Relaxed surfaces of Al5PSi18C20N4 (Pm)

Miller indices refer to the conventional cell with roughly a = 5.3 Å, b = 6.1 Å, c = 15.1 Å, beta = 90.0°. A slab's termination, or an adsorbate's site, needn't be the most stable one. Unless it was free, the lattice is the bulk crystal's, which may come from another functional.

A (010) slab (10 Al, 40 C, 8 N, 2 P and 36 Si atoms), relaxed in r2SCAN with the first 48 atoms held:
96
Lattice="5.3335 0 0 0.0095 15.134 0 0 0 24.8264" pbc="T T F"
Al 0.025 0.003 10.045
C 1.886 0.659 10.045
Si 1.801 2.527 10.045
C 3.577 3.139 10.045
Si 3.57 5.05 10.045
C 0.01 5.662 10.045
Si 0.009 7.572 10.045
C 3.566 8.179 10.045
Al 3.57 10.135 10.045
N 1.798 10.841 10.045
Si 1.771 12.62 10.045
C 5.34 13.154 10.045
Si 2.666 0.011 11.587
Si 4.449 2.538 11.604
C 0.895 3.145 11.584
Si 0.896 5.053 11.586
C 2.674 5.66 11.584
Si 2.673 7.571 11.586
C 0.895 8.179 11.589
Al 0.893 10.137 11.587
N 4.447 10.856 11.606
Si 4.448 12.633 11.567
C 2.67 13.238 11.585
C 4.435 0.634 11.696
P 5.299 0.037 13.13
C 1.696 0.609 13.13
Si 1.767 2.548 13.13
C 3.547 3.16 13.13
Si 3.556 5.06 13.13
C 0.006 5.657 13.13
Si 0.006 7.571 13.13
C 3.558 8.176 13.13
Al 3.551 10.134 13.13
N 1.767 10.875 13.13
Si 1.793 12.65 13.13
C 5.332 13.305 13.13
C 4.435 0.634 14.564
Si 2.666 0.011 14.673
Si 4.449 2.538 14.657
C 0.895 3.145 14.676
Si 0.896 5.053 14.675
C 2.674 5.66 14.676
Si 2.673 7.571 14.675
C 0.895 8.179 14.672
Al 0.893 10.137 14.674
N 4.447 10.856 14.654
Si 4.448 12.633 14.693
C 2.67 13.238 14.675
C 3.516 3.182 6.944
C 3.562 8.202 6.911
C 1.698 0.664 6.988
C 5.299 5.708 7.018
N 1.799 10.93 6.987
Al 3.384 10.036 7.1
C 0.072 13.392 7.088
Si 1.934 2.443 7.196
Si 3.711 4.942 7.179
Si 5.133 7.457 7.208
Si 1.648 12.567 7.196
P 0.194 15.081 7.232
C 4.406 0.671 8.354
Si 4.434 2.559 8.426
Si 2.694 7.592 8.435
N 4.438 10.872 8.44
Si 2.668 0.025 8.469
C 0.864 3.177 8.481
Si 0.893 5.071 8.473
C 2.653 5.685 8.483
C 0.919 8.196 8.473
Al 0.865 10.143 8.451
Si 4.453 12.638 8.508
C 2.707 13.273 8.497
C 1.855 0.671 16.211
C 3.566 3.168 16.223
Si 3.582 5.051 16.245
C 5.334 5.689 16.238
C 3.594 8.192 16.231
N 1.791 10.856 16.236
C 0.022 13.184 16.222
Al 0.011 0.021 16.33
Si 1.807 2.526 16.268
Si 0.03 7.586 16.285
Al 3.542 10.138 16.274
Si 1.772 12.639 16.262
Si 1.074 4.913 17.522
Si 2.489 7.447 17.501
Si 4.278 12.53 17.53
Si 2.888 15.073 17.538
Si 4.628 2.405 17.551
Al 0.743 10.061 17.612
C 0.889 3.169 17.733
C 2.65 5.704 17.689
N 4.469 10.882 17.74
C 2.701 13.307 17.698
C 0.928 8.216 17.777
C 4.406 0.708 17.943

A (010) slab (10 Al, 40 C, 8 N, 2 P and 36 Si atoms), relaxed in r2SCAN with the first 48 atoms held:
96
Lattice="5.3335 0 0 0.0095 15.134 0 0 0 24.7381" pbc="T T F"
C 4.435 0.634 9.957
Si 4.449 2.538 10.049
N 4.447 10.856 10.047
Si 2.666 0.011 10.066
C 0.895 3.145 10.069
Si 0.896 5.053 10.067
C 2.674 5.66 10.069
Si 2.673 7.571 10.067
C 0.895 8.179 10.064
Al 0.893 10.137 10.066
Si 4.448 12.633 10.086
C 2.67 13.238 10.068
Al 0.025 0.003 11.608
C 1.886 0.659 11.608
Si 1.801 2.527 11.608
C 3.577 3.139 11.608
Si 3.57 5.05 11.608
C 0.01 5.662 11.608
Si 0.009 7.572 11.608
C 3.566 8.179 11.608
Al 3.57 10.135 11.608
N 1.798 10.841 11.608
Si 1.771 12.62 11.608
C 5.34 13.154 11.608
Si 2.666 0.011 13.15
C 0.895 3.145 13.147
Si 0.896 5.053 13.148
C 2.674 5.66 13.147
Si 2.673 7.571 13.148
Al 0.893 10.137 13.149
Si 4.448 12.633 13.13
C 2.67 13.238 13.148
Si 4.449 2.538 13.166
C 0.895 8.179 13.152
N 4.447 10.856 13.169
C 4.435 0.634 13.259
P 5.299 0.037 14.693
C 1.696 0.609 14.693
Si 1.767 2.548 14.693
C 3.547 3.16 14.693
Si 3.556 5.06 14.693
C 0.006 5.657 14.693
Si 0.006 7.571 14.693
C 3.558 8.176 14.693
Al 3.551 10.134 14.693
N 1.767 10.875 14.693
Si 1.793 12.65 14.693
C 5.332 13.305 14.693
C 0.897 8.226 6.936
C 0.869 3.181 6.973
C 2.631 5.724 7.029
N 4.486 10.948 7.038
C 2.68 13.321 7.026
C 4.43 0.663 7.062
Al 0.732 10.062 7.135
Si 4.621 2.45 7.227
Si 1.053 4.949 7.202
Si 2.464 7.474 7.229
Si 4.273 12.582 7.195
Si 2.811 15.063 7.208
P 5.285 0.051 8.481
C 1.672 0.641 8.496
Si 1.749 2.56 8.475
C 3.516 3.183 8.484
Si 3.551 5.082 8.487
C 5.315 5.688 8.495
Si 0.024 7.603 8.454
C 3.582 8.204 8.494
Al 3.526 10.155 8.477
N 1.763 10.901 8.494
Si 1.787 12.666 8.497
C 0.019 13.343 8.502
C 4.42 0.637 16.139
C 0.925 8.198 16.245
N 4.448 10.874 16.215
Si 2.643 0.024 16.319
Si 4.46 2.525 16.265
C 0.89 3.17 16.254
Si 0.909 5.06 16.275
C 2.665 5.692 16.265
Si 2.695 7.597 16.312
Al 0.871 10.149 16.289
Si 4.438 12.655 16.335
C 2.666 13.264 16.254
Si 2.005 2.395 17.532
Si 3.755 4.921 17.54
Si 5.153 7.464 17.519
Al 3.44 10.091 17.627
Si 1.558 12.53 17.565
C 3.584 3.171 17.749
C 5.321 5.721 17.719
N 1.831 10.89 17.72
Al 0.128 15.064 17.685
C 1.859 0.676 17.817
C 3.598 8.24 17.795
C 5.293 13.181 17.83

A (001) slab (5 Al, 20 C, 4 N, 1 P and 18 Si atoms), relaxed in r2SCAN with the first 16 atoms held:
48
Lattice="5.3335 0 0 0 6.1701 0 0 0 27.2214" pbc="T T F"
C 3.556 0 12.086
C 0.886 1.544 12.086
C 3.548 3.085 12.089
C 0.886 4.626 12.086
Si 5.333 0 12.693
Si 2.664 1.54 12.694
Si 5.33 3.085 12.693
Si 2.664 4.63 12.694
C 0.001 0 14.602
C 2.665 1.539 14.605
C 5.33 3.085 14.608
C 2.665 4.631 14.605
Si 3.56 0 15.215
Si 0.886 1.541 15.212
Si 3.546 3.085 15.205
Si 0.886 4.63 15.212
C 5.325 0 7.19
C 2.658 1.542 7.189
C 5.325 3.085 7.19
C 2.658 4.628 7.189
Si 1.771 0 7.593
Si 4.437 1.543 7.593
Si 1.771 3.085 7.592
Si 4.437 4.627 7.593
N 1.773 0 9.429
N 4.439 1.543 9.43
N 1.773 3.085 9.429
N 4.439 4.627 9.43
Al 3.552 0 10.098
Al 0.885 1.543 10.098
Al 3.551 3.085 10.1
Al 0.885 4.627 10.098
C 0.885 1.534 17.143
C 3.542 3.085 17.129
C 0.885 4.636 17.143
C 3.572 0 17.158
Si 1.801 0 17.729
Si 4.439 1.565 17.738
Si 1.762 3.085 17.716
Si 4.439 4.605 17.738
C 1.686 3.085 19.633
C 1.886 0 19.716
C 4.443 1.658 19.678
C 4.443 4.512 19.678
Al 5.329 0 20.073
Si 2.663 1.588 20.14
Si 2.663 4.582 20.14
P 5.332 3.085 20.441

A (110) slab (15 Al, 60 C, 12 N, 3 P and 54 Si atoms), relaxed in r2SCAN with the first 52 atoms held:
144
Lattice="8.1557 0 0 0.0062 15.134 0 0 0 26.032" pbc="T T F"
C 6.431 1.892 10.995
Si 6.428 7.559 10.999
C 6.429 9.47 11.002
Si 6.432 15.119 10.996
Si 0.028 2.509 11.322
N 0.01 4.289 11.343
Si 0.009 12.603 11.349
C 8.109 14.47 11.414
Al 1.768 4.992 11.667
C 1.769 6.95 11.671
Si 1.766 10.076 11.671
C 1.766 11.984 11.67
C 3.521 1.824 11.998
Si 3.516 7.558 12.006
C 3.516 9.472 12.007
P 3.543 15.092 11.979
N 5.253 4.273 12.326
Si 5.253 12.591 12.333
C 5.192 14.495 12.263
Si 5.282 2.496 12.351
Al 7.007 4.994 12.684
C 7.01 6.95 12.682
Si 7.007 10.079 12.686
C 7.003 11.99 12.693
C 0.605 1.891 13.009
Si 0.603 7.558 13.014
C 0.602 9.469 13.015
Si 0.609 15.118 13.013
N 2.365 4.253 13.337
Si 2.365 12.581 13.341
C 2.411 14.519 13.288
Si 2.348 2.479 13.356
Al 4.104 4.991 13.686
C 4.101 6.949 13.687
Si 4.103 10.076 13.691
C 4.105 11.983 13.692
C 5.85 1.974 14.022
Si 5.848 7.556 14.026
C 5.847 9.466 14.028
Al 5.838 15.125 14.041
Si 7.585 2.495 14.342
N 7.615 4.272 14.368
Si 7.612 12.59 14.372
C 7.691 14.494 14.423
Al 1.198 4.994 14.687
C 1.194 6.952 14.693
Si 1.195 10.068 14.693
C 1.2 11.968 14.688
C 2.943 1.89 15.03
Si 2.94 7.557 15.034
C 2.941 9.468 15.037
Si 2.945 15.117 15.031
C 1.779 1.822 7.039
Si 1.883 0.096 7.22
N 3.538 4.238 7.32
C 3.453 14.421 7.357
Si 3.287 2.616 7.503
C 5.296 6.94 7.597
C 5.259 11.944 7.628
Si 3.665 12.687 7.555
Al 5.065 5.099 7.763
Si 5.423 10.186 7.887
P 6.998 0.07 8.029
C 7.008 9.426 8.024
C 0.467 14.394 8.057
C 7.081 1.758 8.166
Si 0.587 2.582 8.246
Si 6.775 7.665 8.201
N 0.57 4.28 8.297
Al 2.202 5.106 8.371
C 2.285 11.853 8.48
Si 0.634 12.644 8.496
C 2.37 7.017 8.659
Si 2.379 9.963 8.766
Si 4.1 7.52 8.89
C 4.112 9.439 8.934
Si 4.122 15.123 8.926
C 4.119 1.872 8.969
Si 5.858 12.593 9.245
Si 5.842 2.502 9.309
N 5.848 4.26 9.282
C 5.886 14.495 9.268
Al 7.617 4.973 9.576
Si 7.604 10.049 9.639
C 7.626 6.947 9.655
C 7.583 11.962 9.652
Al 1.163 0.021 10.018
C 1.175 1.967 9.979
Si 1.217 7.534 9.963
C 1.17 9.451 10.015
Si 2.893 2.54 10.317
N 2.943 4.286 10.339
Si 2.968 12.597 10.376
C 3.026 14.483 10.353
Al 4.656 5.004 10.645
C 4.701 11.963 10.632
C 4.687 6.976 10.655
Si 4.695 10.066 10.682
Si 4.681 2.498 15.341
N 4.671 4.281 15.39
Si 4.695 12.621 15.386
C 4.617 14.485 15.435
Al 6.409 4.98 15.671
C 6.433 6.937 15.732
Si 6.45 10.109 15.712
C 6.445 12.011 15.717
C 0.035 1.802 16
Si 0.016 7.587 16.018
C 0.032 9.471 16.047
P 0.019 15.071 16.038
C 1.677 14.5 16.312
Si 1.774 2.456 16.431
N 1.753 4.258 16.358
Si 1.748 12.594 16.408
C 3.538 6.917 16.731
C 3.497 11.972 16.74
Al 3.494 4.98 16.763
Si 3.511 10.085 16.756
C 5.221 1.85 17.085
Si 5.271 7.543 17.141
C 5.248 9.446 17.075
Si 5.254 15.074 17.133
Si 6.968 2.338 17.276
C 7.046 14.586 17.281
N 7.071 4.098 17.531
Si 7.102 12.687 17.516
Al 0.567 4.966 17.584
C 0.603 11.965 17.652
Si 2.302 7.701 17.827
Si 0.666 10.144 17.835
C 0.662 6.864 17.853
Al 2.472 0.061 17.982
C 2.334 9.419 17.975
C 2.254 1.961 18.096
Si 3.885 2.587 18.15
Si 4.353 12.732 18.203
N 4.144 4.225 18.357
Si 6.086 10.228 18.525
C 4.152 14.46 18.45
Al 5.726 5.045 18.563
C 5.867 11.969 18.686
C 5.883 6.871 18.756
Si 7.447 7.678 18.807
C 7.582 9.404 18.991

A (100) slab (10 Al, 40 C, 8 N, 2 P and 36 Si atoms), relaxed in r2SCAN with the first 40 atoms held:
96
Lattice="6.1701 0 0 0 15.134 0 0 0 24.6105" pbc="T T F"
Al 0 4.996 10.523
Al 3.085 4.998 10.503
C 0 6.953 10.52
C 3.085 6.956 10.512
Si 0 10.082 10.526
Si 3.085 10.072 10.512
C 0 11.992 10.534
C 3.085 11.972 10.504
Si 1.522 2.498 11.399
Si 4.648 2.498 11.399
N 1.561 4.275 11.399
N 4.609 4.275 11.399
Si 1.559 12.593 11.406
Si 4.612 12.593 11.406
C 1.651 14.497 11.394
C 4.519 14.497 11.394
C 3.085 1.826 12.282
C 0 1.977 12.291
Si 0 7.559 12.297
Si 3.085 7.559 12.293
C 0 9.468 12.299
C 3.085 9.473 12.295
Al 0 15.127 12.317
P 3.085 15.094 12.258
Al 1.541 4.993 13.179
Al 4.629 4.993 13.179
C 1.544 6.951 13.182
C 4.626 6.951 13.182
Si 1.541 10.077 13.185
Si 4.63 10.077 13.185
C 1.539 11.985 13.185
C 4.631 11.985 13.185
C 3.085 14.52 13.988
Si 0 2.509 14.055
Si 3.085 2.48 14.078
N 0 4.289 14.084
N 3.085 4.254 14.053
Si 0 12.603 14.092
Si 3.085 12.582 14.058
C 0 14.47 14.178
C 0 9.432 7.091
C 3.085 9.434 7.097
Si 0 7.721 7.176
Si 3.085 7.722 7.178
C 1.542 6.872 7.731
C 4.628 6.872 7.731
Si 1.54 10.149 7.775
Si 4.63 10.149 7.775
Al 1.54 4.991 8.038
Al 4.63 4.991 8.038
C 1.537 11.963 8.002
C 4.633 11.963 8.002
N 3.085 4.196 8.635
Si 3.085 12.702 8.608
Si 0 2.3 8.688
Si 3.085 2.292 8.697
N 0 4.211 8.665
Si 0 12.686 8.659
C 3.085 14.565 8.773
C 0 14.531 8.88
C 1.542 1.884 9.649
C 4.628 1.884 9.649
C 1.538 9.468 9.635
C 4.632 9.468 9.635
Si 1.559 15.125 9.587
Si 4.611 15.125 9.587
Si 1.54 7.606 9.658
Si 4.63 7.606 9.658
Si 1.535 0.034 14.925
Si 4.635 0.034 14.925
C 1.544 1.873 14.938
C 4.626 1.873 14.938
C 1.539 9.446 14.915
C 4.631 9.446 14.915
Si 1.54 7.553 14.982
Si 4.63 7.553 14.982
C 0 7.043 15.781
C 3.085 7.026 15.755
Si 0 9.833 15.815
Si 3.085 9.838 15.795
Al 3.085 5.026 16.031
C 0 11.823 16.012
C 3.085 11.797 15.958
Al 0 5.044 16.071
Si 1.561 12.61 16.523
Si 4.609 12.61 16.523
N 1.555 4.292 16.676
N 4.615 4.292 16.676
Si 1.461 2.62 16.82
Si 4.709 2.62 16.82
C 1.627 14.411 16.766
C 4.543 14.411 16.766
C 3.085 1.732 17.253
P 3.085 0.068 17.444
Al 0 0.143 17.477
C 0 1.955 17.618

A (102) slab (15 Al, 60 C, 12 N, 3 P and 54 Si atoms), relaxed in r2SCAN with the first 58 atoms held:
144
Lattice="6.1701 0 0 0 18.5209 0 0 0 26.6727" pbc="T T F"
C 1.539 6.206 10.996
C 4.631 6.206 10.996
C 1.539 9.286 10.992
C 4.631 9.286 10.992
C 1.651 12.371 10.974
C 4.519 12.371 10.974
C 1.54 15.462 10.983
C 4.63 15.462 10.983
Al 1.541 0.499 11.318
Al 4.629 0.499 11.318
N 3.085 17.913 11.607
N 0 17.923 11.652
Si 3.085 9.272 12.049
P 3.085 12.362 12.024
Si 0 3.105 12.074
Si 3.085 3.107 12.072
Si 0 6.187 12.08
Si 3.085 6.188 12.063
Si 0 9.269 12.089
Al 0 12.355 12.092
C 1.544 2.098 12.448
C 4.626 2.098 12.448
Si 1.522 14.931 12.784
Si 4.648 14.931 12.784
C 3.085 10.897 13.108
C 3.085 13.873 13.119
C 0 4.665 13.176
C 3.085 4.671 13.176
C 0 7.745 13.187
C 3.085 7.745 13.151
C 0 10.746 13.235
C 0 13.992 13.213
Al 0 17.478 13.507
Al 3.085 17.491 13.491
N 1.561 16.384 13.808
N 4.609 16.384 13.808
Si 1.559 7.733 14.246
Si 4.612 7.733 14.246
Si 1.542 10.826 14.246
Si 4.628 10.826 14.246
Si 1.54 1.57 14.252
Si 4.63 1.57 14.252
Si 1.541 4.652 14.251
Si 4.63 4.652 14.251
C 0 0.559 14.631
C 3.085 0.566 14.626
Si 0 13.411 14.962
Si 3.085 13.374 14.963
C 1.539 6.212 15.35
C 4.631 6.212 15.35
C 1.651 9.297 15.332
C 4.519 9.297 15.332
C 1.54 12.387 15.341
C 4.63 12.387 15.341
C 1.539 3.131 15.355
C 4.631 3.131 15.355
Al 1.541 15.945 15.676
Al 4.629 15.945 15.676
Al 1.541 3.394 7.167
Al 4.629 3.394 7.167
N 0 2.525 7.292
N 3.085 2.534 7.292
Si 0 9.328 7.638
Si 3.085 9.322 7.614
Si 3.085 12.371 7.649
P 3.085 15.406 7.631
Si 0 12.354 7.689
Al 0 15.357 7.726
C 1.542 5.201 7.974
C 4.628 5.201 7.974
Si 0 6.144 8.003
Si 3.085 6.142 8.01
Si 1.552 17.951 8.528
Si 4.618 17.951 8.528
C 0 7.756 8.818
C 3.085 7.759 8.819
C 0 10.824 8.835
C 3.085 10.82 8.789
C 3.085 13.954 8.79
C 3.085 16.944 8.776
C 0 17.041 8.767
C 0 13.817 8.891
Al 0 1.984 9.061
Al 3.085 2 9.064
N 1.554 0.932 9.449
N 4.616 0.932 9.449
Si 1.54 4.628 9.943
Si 4.63 4.628 9.943
Si 1.541 7.767 9.919
Si 4.63 7.767 9.919
Si 1.561 10.826 9.882
Si 4.609 10.826 9.882
Si 1.558 13.891 9.895
Si 4.613 13.891 9.895
C 0 3.613 10.24
C 3.085 3.623 10.242
Si 3.085 16.443 10.628
Si 0 16.471 10.622
N 3.085 14.873 15.93
N 0 14.869 15.966
Si 0 0.058 16.417
Si 0 3.202 16.415
Si 3.085 6.191 16.442
P 3.085 9.309 16.368
Si 3.085 0.043 16.51
Si 3.085 3.069 16.454
Si 0 6.275 16.46
Al 0 9.297 16.488
C 1.534 17.572 16.802
C 4.636 17.572 16.802
Si 1.546 11.921 17.183
Si 4.624 11.921 17.183
C 0 1.655 17.373
C 3.085 7.854 17.434
C 3.085 10.826 17.431
C 3.085 4.553 17.531
C 0 4.799 17.517
C 0 10.982 17.56
C 3.085 1.588 17.737
C 0 7.667 17.727
Al 0 14.196 17.901
Al 3.085 14.37 17.944
N 1.594 13.335 18.098
N 4.576 13.335 18.098
Si 1.375 1.62 18.65
Si 4.795 1.62 18.65
Si 1.539 4.7 18.665
Si 4.631 4.7 18.665
Si 1.607 7.806 18.719
Si 4.563 7.806 18.719
C 0 15.921 18.674
Si 1.453 16.994 18.67
Si 4.717 16.994 18.67
C 3.085 16.212 18.823
Si 0 10.055 19.097
Si 3.085 10.053 19.133
C 0.682 0.035 19.429
C 5.488 0.035 19.429
C 2.401 6.232 19.449
C 3.769 6.232 19.449
C 0.688 3.191 19.483
C 5.482 3.191 19.483
C 1.545 9.387 19.64
C 4.625 9.387 19.64

A (101) slab (15 Al, 60 C, 12 N, 3 P and 54 Si atoms), relaxed in r2SCAN with the first 63 atoms held:
144
Lattice="6.1701 0 0 0 16.0495 0 0 0 28.8494" pbc="T T F"
Si 1.541 5.66 11.197
Si 4.63 5.66 11.197
C 1.539 7.459 11.831
C 4.631 7.459 11.831
Si 1.54 2.694 12.035
Si 4.63 2.694 12.035
P 3.085 10.699 11.989
Si 1.522 13.379 12.023
Si 4.648 13.379 12.023
Al 0 16.026 12.027
Al 3.085 16.035 12.009
Al 0 10.711 12.056
C 3.085 12.451 12.633
N 1.561 15.055 12.613
N 4.609 15.055 12.613
C 0 1.824 12.674
C 3.085 1.829 12.667
C 1.539 4.496 12.672
C 4.631 4.496 12.672
C 0 12.591 12.691
Si 0 7.741 12.891
Si 3.085 7.732 12.852
C 3.085 9.584 13.431
C 0 9.474 13.593
Si 0 4.772 13.719
Si 3.085 4.768 13.703
C 3.085 6.563 14.327
C 0 6.572 14.362
Si 3.085 1.806 14.548
Si 1.542 9.825 14.544
Si 4.628 9.825 14.544
Si 0 12.507 14.532
Si 3.085 12.471 14.543
Al 1.541 15.14 14.531
Al 4.629 15.14 14.531
Si 0 1.804 14.551
N 3.085 14.153 15.109
C 1.544 0.937 15.185
C 4.626 0.937 15.185
C 0 3.604 15.188
C 3.085 3.611 15.186
C 1.54 11.625 15.175
C 4.63 11.625 15.175
N 0 14.176 15.15
Si 1.559 6.848 15.385
Si 4.612 6.848 15.385
C 1.651 8.648 16.005
C 4.519 8.648 16.005
Si 1.541 3.884 16.226
Si 4.63 3.884 16.226
C 1.539 5.684 16.86
C 4.631 5.684 16.86
P 3.085 8.924 17.019
Al 3.085 14.259 17.038
Si 1.54 0.918 17.064
Si 4.63 0.918 17.064
Al 0 8.936 17.086
Si 1.522 11.603 17.052
Si 4.648 11.603 17.052
Al 0 14.251 17.056
N 1.561 13.28 17.643
N 4.609 13.28 17.643
C 3.085 10.676 17.662
Si 1.601 15.145 6.849
Si 4.569 15.145 6.849
P 3.085 12.496 6.948
Al 3.085 1.653 7.087
Al 0 12.494 7.06
Si 1.545 4.54 7.244
Si 4.625 4.54 7.244
Al 0 1.689 7.252
C 0 3.576 7.492
C 3.085 3.555 7.461
C 0 14.378 7.545
N 1.548 0.8 7.637
N 4.622 0.8 7.637
C 1.54 6.187 7.739
C 4.631 6.187 7.739
C 3.085 14.249 7.661
Si 0 9.521 7.839
Si 3.085 9.539 7.806
C 3.085 11.362 8.44
Si 0 6.582 8.644
Si 3.085 6.584 8.626
C 0 11.261 8.559
C 3.085 8.348 9.288
C 0 8.356 9.327
Si 3.085 3.604 9.539
Si 1.559 11.598 9.519
Si 4.611 11.598 9.519
Si 3.085 14.233 9.507
Si 0 14.263 9.453
Al 1.549 0.827 9.554
Al 4.621 0.827 9.554
Si 0 3.61 9.551
C 1.543 2.71 10.123
C 4.627 2.71 10.123
C 3.085 5.389 10.15
C 1.533 13.404 10.139
C 4.637 13.404 10.139
N 0 15.937 10.106
N 3.085 15.93 10.103
C 0 5.387 10.156
Si 1.561 8.634 10.35
Si 4.609 8.634 10.35
C 1.645 10.421 10.977
C 4.526 10.421 10.977
C 3.085 0.075 17.623
C 0 0.076 17.705
C 1.513 2.72 17.706
C 4.657 2.72 17.706
C 0 10.791 17.694
Si 3.085 5.989 17.833
Si 0 5.977 17.97
C 3.085 7.803 18.388
Si 3.085 2.998 18.652
C 0 7.652 18.711
Si 0 3.051 18.783
C 3.085 4.757 19.22
Si 3.085 16.012 19.507
Si 0 0.03 19.645
C 0 4.812 19.571
Si 1.591 8.128 19.558
Si 4.579 8.128 19.558
Si 0 10.83 19.667
Si 3.085 10.81 19.669
Al 1.537 13.3 19.704
Al 4.634 13.3 19.704
C 1.545 9.879 19.973
C 4.625 9.879 19.973
C 1.544 15.245 20.028
C 4.626 15.245 20.028
C 3.085 1.714 20.089
N 3.085 12.427 20.087
N 0 12.439 20.152
C 0 1.894 20.342
Si 1.695 5.105 20.447
Si 4.475 5.105 20.447
C 2.409 6.859 20.789
C 3.762 6.859 20.789
Si 1.646 2.177 21.112
Si 4.524 2.177 21.112
C 2.39 3.795 21.661
C 3.78 3.795 21.661

A (12-1) slab (20 Al, 80 C, 16 N, 4 P and 72 Si atoms), relaxed in r2SCAN with the first 96 atoms held:
192
Lattice="12.3229 0 0 -4.6086 15.367 0 0 0 23.4877" pbc="T T F"
C 1.554 2.264 9.612
C 4.632 2.33 9.606
C 10.791 2.33 9.601
C 7.709 2.413 9.59
C -1.518 12.563 9.602
C 1.552 12.579 9.61
C 4.618 12.586 9.613
C 7.711 12.578 9.604
P 1.575 0.424 9.924
Si 4.627 0.453 9.937
Al 7.685 0.462 9.948
Si 10.787 0.452 9.936
Si -1.525 10.693 9.936
Si 1.551 10.7 9.94
Si 4.624 10.703 9.941
Si 7.71 10.7 9.936
N 3.083 4.828 10.05
N 0.023 4.81 10.063
N 6.158 4.847 10.072
N 9.264 4.833 10.082
Si 0.001 3.065 10.384
Si 3.102 3.083 10.392
Si 6.182 3.092 10.367
Si 9.243 3.077 10.357
C -1.527 7.624 10.478
C 1.55 7.621 10.479
C 4.628 7.622 10.482
C 7.712 7.621 10.481
Al -1.521 5.695 10.814
Al 1.552 5.693 10.82
Al 4.624 5.695 10.824
Al 7.713 5.693 10.818
C -1.568 15.343 10.824
C 0.077 0.011 10.877
C -3.069 10.259 10.919
C 0.012 10.258 10.924
C 3.089 10.255 10.922
C 6.17 10.257 10.917
C 9.31 0.009 11.01
C 1.465 15.345 10.979
Si 6.172 8.374 11.25
Si -1.534 13.483 11.24
Si 7.729 13.475 11.248
Si 0.012 8.375 11.253
Si 3.09 8.374 11.253
Si 9.254 8.374 11.251
Si 1.539 13.498 11.261
Si 4.644 13.488 11.268
C 9.261 2.727 12.242
C 0.015 2.794 12.236
C 6.174 2.793 12.231
C 3.092 2.876 12.22
C -3.064 13.042 12.24
C 0.001 13.049 12.243
C 3.094 13.041 12.234
C 6.188 13.027 12.232
Si 0.01 0.916 12.567
Al 3.068 0.925 12.578
Si 6.171 0.916 12.566
P 9.281 0.887 12.554
Si -3.066 11.164 12.57
Si 0.007 11.167 12.571
Si 3.094 11.163 12.566
Si 6.181 11.156 12.566
N -1.533 5.291 12.68
N 1.541 5.31 12.702
N 4.647 5.296 12.712
N 7.729 5.273 12.693
Si 4.626 3.54 12.987
Si 7.707 3.528 13.014
Si 10.808 3.546 13.022
Si 1.565 3.555 12.997
C 0.011 8.085 13.112
C 3.096 8.085 13.111
C 6.179 8.087 13.108
C 9.256 8.084 13.109
Al 3.096 6.156 13.448
Al 6.186 6.159 13.444
Al 9.259 6.156 13.45
C 10.746 0.439 13.454
C 7.783 0.474 13.507
Al 0.007 6.159 13.454
C 1.553 10.72 13.547
C 4.637 10.723 13.549
C 1.457 0.441 13.609
C 4.694 0.472 13.64
C -1.528 10.718 13.552
C 7.718 10.721 13.554
Si -1.527 8.837 13.883
Si 1.555 8.837 13.88
Si 4.637 8.837 13.881
Si 7.718 8.838 13.883
Si 3.113 13.938 13.878
Si 6.172 13.946 13.87
Si -3.078 13.962 13.891
Si 0.027 13.951 13.898
C 0.006 1.948 7.058
C 3.094 1.856 7.14
C 9.244 1.853 7.11
C 3.936 11.765 7.159
C 5.307 11.823 7.151
C -2.224 11.947 7.166
C -0.825 11.882 7.188
C 6.168 1.78 7.271
Al -0.023 0.145 7.429
N 7.693 4.38 7.443
Si 3.189 9.929 7.371
Si -0.074 10.14 7.393
Si 6.059 10.054 7.365
P 6.174 0.149 7.495
Si 3.103 0.181 7.479
Si 9.22 0.182 7.49
N 1.57 4.402 7.49
N 4.64 4.39 7.47
N 10.774 4.412 7.485
Si -2.983 10.278 7.479
Si 1.542 2.729 7.601
Si 10.788 2.733 7.596
Si 4.6 2.728 7.697
Si 7.747 2.719 7.696
Al 3.1 5.258 7.945
C 6.173 7.227 7.915
C 3.086 7.287 7.88
Al 0.013 5.195 7.986
Al 6.178 5.229 7.971
Al 9.225 5.172 8.019
C 0.02 7.177 7.968
C 9.232 7.131 8.051
C 3.045 14.759 8.083
C 7.716 9.864 8.21
C 0.068 14.837 8.206
C 1.541 9.858 8.252
C 6.092 14.799 8.266
C -3.005 14.853 8.314
C -1.549 9.628 8.364
C 4.648 9.642 8.456
Si 3.137 12.949 8.547
Si -1.527 7.813 8.622
Si 4.638 7.83 8.632
Si 1.545 7.918 8.578
Si 7.697 7.91 8.569
Si -3.001 13.028 8.611
Si -0.022 12.993 8.586
Si 6.087 12.989 8.578
C 1.596 3.231 14.912
C 4.617 3.204 14.856
C 7.764 3.251 14.883
C 10.77 3.338 14.893
C -1.552 13.47 14.905
C 1.587 13.479 14.875
C 4.627 13.459 14.872
C 7.721 13.457 14.885
P 4.632 1.408 15.196
Si 7.714 1.375 15.238
Si 1.57 1.319 15.261
N 3.098 5.771 15.28
N 9.22 5.809 15.256
Si -1.528 11.621 15.257
Si 1.568 11.637 15.251
Si 4.637 11.623 15.251
Si 7.713 11.62 15.255
Al 10.785 1.403 15.369
Si 0.029 3.934 15.376
N 6.166 5.678 15.434
N 0.024 5.693 15.469
Si 6.19 3.821 15.673
Si 9.27 4.025 15.811
Si 3.121 3.956 15.884
Al 7.712 6.55 15.93
C -1.523 8.424 15.909
C 4.64 8.447 15.903
C 1.551 8.458 15.9
C 7.706 8.463 15.902
C 3.182 0.934 16.041
C 6.1 0.934 16
Al 1.597 6.546 15.958
Al 4.615 6.522 15.951
Al -1.602 6.468 16.106
C -3.067 11.082 16.082
C 0.019 11.087 16.072
C 3.101 11.084 16.077
C 6.173 11.094 16.089
C 9.114 0.893 16.249
C 0.137 0.892 16.286
Si 0.006 9.379 16.289
Si 3.097 9.379 16.286
Si 6.171 9.388 16.292
Si 9.263 9.372 16.281
Si -1.01 14.594 16.277
Si 4.969 14.587 16.318
Si 7.328 14.598 16.305
Si 1.322 14.525 16.486
